Relaxed structures: P4/mbm Nb3Si2(100) on I41/a CaWO4(101)

4 cells of Nb3Si2(100) on 3 of CaWO4(101), with [010] along [11-1]; the film is strained by +4.5% and −1.1% in the plane and −0.9% along its normal. The learned potential PET-MAD placed the film on the substrate, for up to three pairs of terminations. DFT then relaxed up to 6 Å on each side of the interface, with the rest of the substrate held and the rest of the film rigid, and the same atoms of each slab alone.

The strained slab of P4/mbm Nb3Si2(100) alone (48 Nb and 32 Si atoms), relaxed in r2SCAN+rVV10:
80
Lattice="-2.6108 6.2051 0 -13.0542 -6.2051 0 0 0 25.6" pbc="T T F"
Nb -12.714 -5.289 6.92
Nb -9.45 -3.737 6.92
Nb -6.187 -2.186 6.92
Nb -2.924 -0.635 6.92
Si -12.84 -0.217 6.914
Si -9.576 1.335 6.914
Si -6.312 2.886 6.914
Si -3.049 4.437 6.914
Nb -11.899 -2.587 7.759
Nb -8.636 -1.035 7.759
Nb -5.372 0.516 7.759
Nb -2.109 2.067 7.759
Si -10.902 -4.888 8.66
Si -7.639 -3.337 8.66
Si -4.375 -1.785 8.66
Si -1.111 -0.234 8.66
Nb -14.37 -1.273 9.022
Nb -11.107 0.278 9.022
Nb -7.843 1.829 9.022
Nb -4.579 3.381 9.022
Nb -13.056 -4.43 10.003
Nb -9.793 -2.879 10.003
Nb -6.529 -1.328 10.003
Nb -3.265 0.224 10.003
Si -12.186 -1.817 10.258
Si -8.922 -0.266 10.258
Si -5.659 1.285 10.258
Si -2.395 2.837 10.258
Nb -13.171 0.502 11.133
Nb -9.908 2.054 11.133
Nb -6.644 3.605 11.133
Nb -3.381 5.156 11.133
Si -11.554 -3.399 11.982
Si -8.29 -1.848 11.982
Si -5.027 -0.296 11.982
Si -1.763 1.255 11.982
Nb -13.958 -2.31 12.283
Nb -10.694 -0.759 12.283
Nb -7.431 0.792 12.283
Nb -4.167 2.344 12.283
Nb -12.654 -5.414 13.32
Nb -9.391 -3.863 13.32
Nb -6.127 -2.312 13.32
Nb -2.864 -0.76 13.32
Si -12.86 -0.298 13.62
Si -9.596 1.254 13.62
Si -6.332 2.805 13.62
Si -3.069 4.356 13.62
Nb -11.869 -2.606 14.452
Nb -8.605 -1.055 14.452
Nb -5.341 0.497 14.452
Nb -2.078 2.048 14.452
Si -10.877 -4.928 15.321
Si -7.613 -3.376 15.321
Si -4.349 -1.825 15.321
Si -1.086 -0.274 15.321
Nb -14.361 -1.338 15.58
Nb -11.097 0.214 15.58
Nb -7.834 1.765 15.58
Nb -4.57 3.316 15.58
Nb -13.058 -4.394 16.584
Nb -9.794 -2.843 16.584
Nb -6.531 -1.292 16.584
Nb -3.267 0.26 16.584
Si -12.21 -1.79 16.903
Si -8.946 -0.239 16.903
Si -5.683 1.312 16.903
Si -2.419 2.863 16.903
Nb -13.203 0.512 17.811
Nb -9.939 2.063 17.811
Nb -6.676 3.614 17.811
Nb -3.412 5.166 17.811
Si -11.533 -3.298 18.646
Si -8.27 -1.747 18.646
Si -5.006 -0.196 18.646
Si -1.743 1.355 18.646
Nb -14.012 -2.225 18.674
Nb -10.748 -0.674 18.674
Nb -7.485 0.878 18.674
Nb -4.221 2.429 18.674
